Relaxed structures: I41md TaAs(103) on P21/c La2SiO5(100)

4 cells of TaAs(103) on 2 of La2SiO5(100), with [010] along [001]; the film is strained by +2.0% and −3.7% in the plane and +0.6% along its normal. The learned potential PET-MAD placed the film on the substrate, for up to three pairs of terminations. DFT then relaxed up to 6 Å on each side of the interface, with the rest of the substrate held and the rest of the film rigid, and the same atoms of each slab alone.

The interface (40 As, 48 La, 120 O, 24 Si and 40 Ta atoms), relaxed in r2SCAN+rVV10:
272
Lattice="7.0117 0 0 0 15.003 0 0 0 51.2" pbc="T T F"
O 6.694 1.685 6.715
O 3.188 2.057 6.705
O 5.381 4.184 6.665
La 3.077 4.416 6.684
La 6.583 6.833 6.682
O 1.875 7.061 6.663
O 6.694 9.187 6.715
O 3.188 9.559 6.705
O 5.381 11.686 6.665
La 3.077 11.918 6.684
La 6.583 14.335 6.682
O 1.875 14.562 6.663
Si 2.995 0.573 7.295
Si 6.502 3.172 7.299
O 0.812 4.177 7.332
O 4.316 7.069 7.331
Si 2.995 8.075 7.295
Si 6.502 10.673 7.299
O 0.812 11.678 7.332
O 4.316 14.571 7.331
O 2.751 0.82 8.938
O 6.256 2.931 8.943
O 3.131 4.634 8.935
O 6.638 6.611 8.934
O 2.751 8.322 8.938
O 6.256 10.433 8.943
O 3.131 12.136 8.935
O 6.638 14.112 8.934
La 0.793 4.695 9.818
La 4.298 6.557 9.816
La 0.793 12.196 9.818
La 4.298 14.059 9.816
La 0.518 1.007 10.061
La 4.025 2.742 10.065
La 0.518 8.509 10.061
La 4.025 10.243 10.065
O 5.261 0.927 10.946
O 1.755 2.817 10.948
O 5.261 8.428 10.946
O 1.755 10.319 10.948
O 5.526 4.762 11.015
O 2.02 6.491 11.015
O 5.526 12.263 11.015
O 2.02 13.992 11.015
O 0.614 0.531 12.527
O 4.12 3.22 12.527
O 0.614 8.032 12.527
O 4.12 10.722 12.527
Si 5.333 4.335 12.579
Si 1.827 6.917 12.579
Si 5.333 11.837 12.579
Si 1.827 14.418 12.579
O 3.093 0.281 13.157
O 6.598 3.47 13.157
O 3.093 7.782 13.157
O 6.598 10.972 13.157
La 5.428 1.155 13.374
La 1.922 2.596 13.374
La 5.428 8.656 13.374
La 1.922 10.098 13.374
O 1.589 5.646 13.534
O 5.095 5.607 13.534
O 1.589 13.147 13.534
O 5.095 13.108 13.534
O 0.286 1.856 15.164
O 3.792 1.895 15.164
O 0.286 9.357 15.164
O 3.792 9.396 15.164
La 6.964 4.905 15.324
La 3.458 6.347 15.324
La 6.964 12.407 15.324
La 3.458 13.848 15.324
O 2.288 4.032 15.542
O 5.793 7.221 15.542
O 2.288 11.533 15.542
O 5.793 14.722 15.542
Si 0.047 0.585 16.119
Si 3.553 3.166 16.119
Si 0.047 8.086 16.119
Si 3.553 10.668 16.119
O 4.766 4.281 16.171
O 1.26 6.971 16.171
O 4.766 11.783 16.171
O 1.26 14.472 16.171
O 6.862 0.994 17.696
O 3.356 2.757 17.696
O 6.862 8.495 17.696
O 3.356 10.259 17.696
O 0.116 4.699 17.752
O 3.622 6.553 17.752
O 0.116 12.201 17.752
O 3.622 14.055 17.752
La 4.862 4.686 18.645
La 1.357 6.566 18.645
La 4.862 12.187 18.645
La 1.357 14.068 18.645
La 4.567 0.935 18.847
La 1.062 2.816 18.847
La 4.567 8.437 18.847
La 1.062 10.317 18.847
O 2.303 0.948 19.74
O 5.808 2.802 19.74
O 2.303 8.45 19.74
O 5.808 10.304 19.74
O 2.568 4.744 19.796
O 6.074 6.508 19.796
O 2.568 12.246 19.796
O 6.074 14.009 19.796
O 4.664 0.531 21.321
O 1.158 3.22 21.321
O 4.664 8.032 21.321
O 1.158 10.722 21.321
Si 2.371 4.335 21.373
Si 5.877 6.917 21.373
Si 2.371 11.837 21.373
Si 5.877 14.418 21.373
O 0.131 0.281 21.95
O 3.637 3.47 21.95
O 0.131 7.782 21.95
O 3.637 10.972 21.95
La 2.466 1.155 22.168
La 5.972 2.596 22.168
La 2.466 8.656 22.168
La 5.972 10.098 22.168
O 2.132 5.607 22.328
O 5.638 5.646 22.328
O 2.132 13.108 22.328
O 5.638 13.147 22.328
O 0.83 1.895 23.958
O 4.335 1.856 23.958
O 0.83 9.396 23.958
O 4.335 9.357 23.958
La 4.002 4.905 24.118
La 0.496 6.347 24.118
La 4.002 12.407 24.118
La 0.496 13.848 24.118
O 6.337 4.032 24.335
O 2.831 7.221 24.335
O 6.337 11.533 24.335
O 2.831 14.722 24.335
Si 4.097 0.585 24.913
Si 0.591 3.166 24.913
Si 4.097 8.086 24.913
Si 0.591 10.668 24.913
O 1.804 4.281 24.965
O 5.31 6.971 24.965
O 1.804 11.783 24.965
O 5.31 14.472 24.965
O 3.886 0.997 26.486
O 0.408 2.754 26.493
O 4.18 4.74 26.539
O 0.667 6.561 26.517
O 3.915 8.479 26.496
O 0.403 10.256 26.494
O 4.12 12.215 26.552
O 0.655 14.048 26.563
La 1.883 4.666 27.435
La 5.304 14.112 27.438
La 5.386 6.609 27.454
La 1.819 12.157 27.504
La 5.165 2.876 27.598
La 1.643 8.367 27.65
La 5.144 10.367 27.63
La 1.601 0.892 27.657
O 2.944 2.776 28.403
O 2.929 10.26 28.407
O 6.36 0.964 28.5
O 6.477 8.457 28.482
O 6.7 5.024 28.696
O 6.376 12.469 28.672
O 3.038 6.285 28.775
O 3.054 13.809 28.82
O 5.288 3.4 30.031
O 1.698 0.535 30.136
O 0.809 11.011 30.108
Si 6.643 4.352 30.191
O 5.257 10.693 30.178
Si 6.427 11.855 30.193
O 0.803 3.237 30.293
Si 3.088 6.924 30.289
O 1.775 7.938 30.316
O 4.315 7.989 30.257
Si 2.929 14.45 30.333
O 4.204 0.431 30.582
La 3.08 2.673 30.729
La 2.921 10.151 30.726
La 6.472 8.527 30.843
La 6.508 1.069 30.852
O 6.143 13.023 31.334
O 6.789 5.53 31.352
O 3.281 5.803 31.463
O 2.587 13.336 31.481
As 5.388 3.55 33.011
As 0.512 11.046 33.019
As 1.918 3.742 33.186
As 3.995 11.261 33.18
Ta 0.08 5.466 33.42
Ta 5.838 12.976 33.402
As 1.98 0.644 33.526
Ta 3.739 5.54 33.467
As 3.916 8.135 33.53
Ta 2.155 13.05 33.47
As 5.492 0.54 33.67
As 0.417 8.038 33.668
Ta 5.688 9.873 34.442
Ta 0.214 2.38 34.454
Ta 3.719 2.357 34.481
Ta 2.184 9.863 34.474
As 2.043 5.941 35.47
As 5.53 5.924 35.487
As 0.369 13.427 35.488
As 3.858 13.446 35.467
Ta 2.083 0.221 36.186
Ta 5.598 0.211 36.235
Ta 0.305 7.711 36.232
Ta 3.817 7.722 36.185
As 2.001 2.781 36.325
As 5.516 2.783 36.314
As 0.383 10.284 36.312
As 3.903 10.282 36.32
Ta 0.281 4.61 36.913
Ta 3.783 4.6 36.919
Ta 2.119 12.1 36.916
Ta 5.619 12.112 36.913
As 0.321 0.626 38.154
As 3.827 0.626 38.154
As 2.074 8.127 38.154
As 5.58 8.127 38.154
Ta 2.074 2.411 38.84
Ta 5.58 2.411 38.84
Ta 0.322 9.912 38.84
Ta 3.827 9.912 38.84
As 2.074 4.971 38.852
As 5.58 4.971 38.852
As 0.321 12.472 38.852
As 3.827 12.472 38.852
Ta 0.321 6.77 39.523
Ta 3.827 6.77 39.523
Ta 2.074 14.272 39.523
Ta 5.58 14.272 39.523
As 0.322 2.803 40.776
As 3.828 2.803 40.776
As 2.075 10.305 40.776
As 5.581 10.305 40.776
Ta 2.074 4.636 41.449
Ta 5.58 4.636 41.449
As 2.074 7.248 41.375
As 5.58 7.248 41.375
Ta 0.321 12.137 41.449
Ta 3.827 12.137 41.449
As 0.321 14.75 41.375
As 3.826 14.75 41.375
Ta 2.076 1.542 42.359
Ta 5.582 1.542 42.359
Ta 0.323 9.044 42.359
Ta 3.829 9.044 42.359
As 0.323 5.233 43.353
As 3.829 5.233 43.353
As 2.076 12.735 43.353
As 5.582 12.735 43.353
Ta 2.074 6.968 43.819
Ta 5.58 6.968 43.819
Ta 0.321 14.47 43.819
Ta 3.827 14.47 43.819
Ta 2.076 3.621 44.162
Ta 5.581 3.621 44.162
Ta 0.323 11.123 44.162
Ta 3.829 11.123 44.162
As 0.322 1.81 44.587
As 3.828 1.81 44.587
As 2.075 9.312 44.587
As 5.581 9.312 44.587

The strained slab of I41md TaAs(103) alone (40 As and 40 Ta atoms), relaxed in r2SCAN+rVV10:
80
Lattice="7.0117 0 0 0 15.003 0 0 0 25.6" pbc="T T F"
As 2.068 3.816 6.934
As 5.574 3.816 6.935
As 0.315 11.318 6.935
As 3.821 11.318 6.935
As 2.068 0.512 7.597
As 5.574 0.512 7.597
As 0.315 8.014 7.597
As 3.821 8.014 7.597
Ta 0.315 5.439 7.863
Ta 3.821 5.439 7.863
Ta 2.068 12.94 7.863
Ta 5.574 12.941 7.863
Ta 0.315 2.353 8.348
Ta 3.821 2.353 8.348
Ta 2.068 9.854 8.348
Ta 5.574 9.854 8.348
As 2.068 5.954 9.659
As 5.574 5.954 9.659
As 0.315 13.455 9.659
As 3.821 13.455 9.659
Ta 2.068 0.229 10.249
Ta 5.574 0.229 10.249
As 2.068 2.771 10.247
As 5.574 2.771 10.247
Ta 0.315 7.731 10.249
Ta 3.821 7.731 10.249
As 0.315 10.272 10.247
As 3.821 10.272 10.247
Ta 0.315 4.563 10.949
Ta 3.821 4.563 10.949
Ta 2.068 12.064 10.949
Ta 5.574 12.064 10.949
As 0.315 0.646 12.157
As 3.821 0.646 12.157
As 2.068 8.148 12.157
As 5.574 8.148 12.157
Ta 2.068 2.431 12.844
Ta 5.574 2.431 12.844
Ta 0.316 9.933 12.844
Ta 3.821 9.933 12.844
As 2.068 4.991 12.855
As 5.574 4.991 12.855
As 0.315 12.493 12.855
As 3.821 12.493 12.855
Ta 0.315 6.791 13.527
Ta 3.821 6.791 13.527
Ta 2.068 14.292 13.527
Ta 5.574 14.292 13.527
As 0.316 2.824 14.779
As 3.822 2.824 14.779
As 2.069 10.325 14.779
As 5.575 10.325 14.779
As 2.068 7.269 15.378
As 5.574 7.269 15.378
As 0.315 14.77 15.378
As 3.821 14.77 15.378
Ta 2.068 4.656 15.452
Ta 5.574 4.656 15.452
Ta 0.315 12.158 15.452
Ta 3.821 12.158 15.452
Ta 2.07 1.563 16.362
Ta 5.576 1.563 16.362
Ta 0.317 9.064 16.362
Ta 3.823 9.064 16.362
As 0.317 5.253 17.356
As 3.823 5.253 17.356
As 2.07 12.755 17.356
As 5.575 12.755 17.356
Ta 2.068 6.989 17.822
Ta 5.574 6.989 17.822
Ta 0.315 14.49 17.822
Ta 3.821 14.49 17.822
Ta 2.07 3.641 18.165
Ta 5.575 3.641 18.165
Ta 0.317 11.143 18.165
Ta 3.822 11.143 18.165
As 0.316 1.831 18.59
As 3.822 1.831 18.59
As 2.069 9.332 18.59
As 5.575 9.332 18.59
